Relaxed point defects in Ra3GaN3 (Cmce)

Each is one defect in a periodic cell, named by the atoms that it adds and removes. Nearby atoms may have rearranged, and its site needn't be the most stable one. Unless it was free, the lattice is the bulk crystal's, which may come from another functional.

One N vacancy (Ga12N35Ra36), relaxed in r2SCAN:
83
Lattice="0 0 -11.965 8.5074 9.0445 0 17.0147 0 -11.965" pbc="T T T"
N 23.186 7.346 -23.069
N 16.704 0.951 -22.771
Ra 17.298 0.746 -19.74
Ra 20.559 4.84 -19.436
Ra 22.674 7.87 -19.382
N 19.693 8.281 -19.195
N 16.773 4.002 -18.978
N 14.712 1.354 -18.784
Ga 9.837 0.29 -18.114
Ga 18.343 3.317 -18.022
Ga 15.721 2.708 -17.755
N 10.829 1.731 -17.17
N 19.382 4.646 -16.962
N 17.301 2.03 -16.81
N 17.337 8.129 -16.806
N 14.36 3.749 -16.664
N 22.852 6.786 -16.742
Ra 11.355 4.261 -16.616
Ra 19.865 7.237 -16.534
Ra 13.505 1.186 -16.329
Ra 16.706 5.35 -16.155
Ra 13.529 7.307 -16.214
Ra 8.295 2.252 -16.11
Ra 16.669 2.222 -13.867
Ra 8.29 5.271 -13.812
Ra 16.77 8.334 -13.781
Ra 4.972 1.284 -13.618
Ra 19.686 4.202 -13.631
Ra 13.509 4.254 -13.624
Ra 22.062 7.212 -13.648
Ra 11.363 1.233 -13.384
Ra 11.308 7.247 -13.296
N 5.869 3.817 -13.237
N 14.376 6.781 -13.247
N 14.294 0.766 -13.126
N 8.803 2.116 -13.098
N 17.304 5.066 -13.062
N 19.409 7.669 -12.845
N 10.819 4.743 -12.69
Ga 7.194 2.72 -12.145
Ga 15.723 5.749 -12.136
Ga 24.178 8.753 -12.067
Ga 1.271 0.353 -11.808
Ga 9.811 3.3 -11.784
Ga 18.36 6.334 -11.81
N 6.163 1.31 -11.21
N 14.722 4.372 -11.124
N 16.738 7.057 -10.938
N 8.194 3.93 -10.825
N 11.167 8.326 -10.75
N 11.145 2.198 -10.708
Ra 14.174 1.861 -10.562
Ra 5.704 4.831 -10.598
Ra 14.171 7.832 -10.637
Ra 20.535 8.06 -10.387
Ra 3.48 1.765 -10.272
Ra 17.196 3.699 -10.16
Ra 11.983 4.774 -10.243
Ra 8.706 0.775 -10.088
Ra 8.779 6.792 -10.097
Ra 17.293 6.799 -7.878
Ra 8.75 3.734 -7.817
Ra 12.003 1.824 -7.641
Ra 12.047 7.783 -7.64
Ra 5.674 1.792 -7.333
Ra 14.232 4.805 -7.341
N 11.14 5.261 -7.291
N 2.689 2.283 -7.162
N 8.225 0.887 -7.115
N 8.204 6.961 -7.149
N 6.2 4.295 -6.791
N 14.729 7.281 -6.702
Ga 9.8 6.329 -6.197
Ga 7.185 5.74 -5.869
Ga 15.732 8.725 -5.805
N 10.825 7.734 -5.248
N 8.787 5.119 -4.89
N 5.877 0.766 -4.724
Ra 2.845 1.184 -4.612
Ra 5.125 4.209 -4.255
Ra 8.261 8.251 -4.157
N 8.757 8.157 -1.107
N 2.253 1.797 -0.767
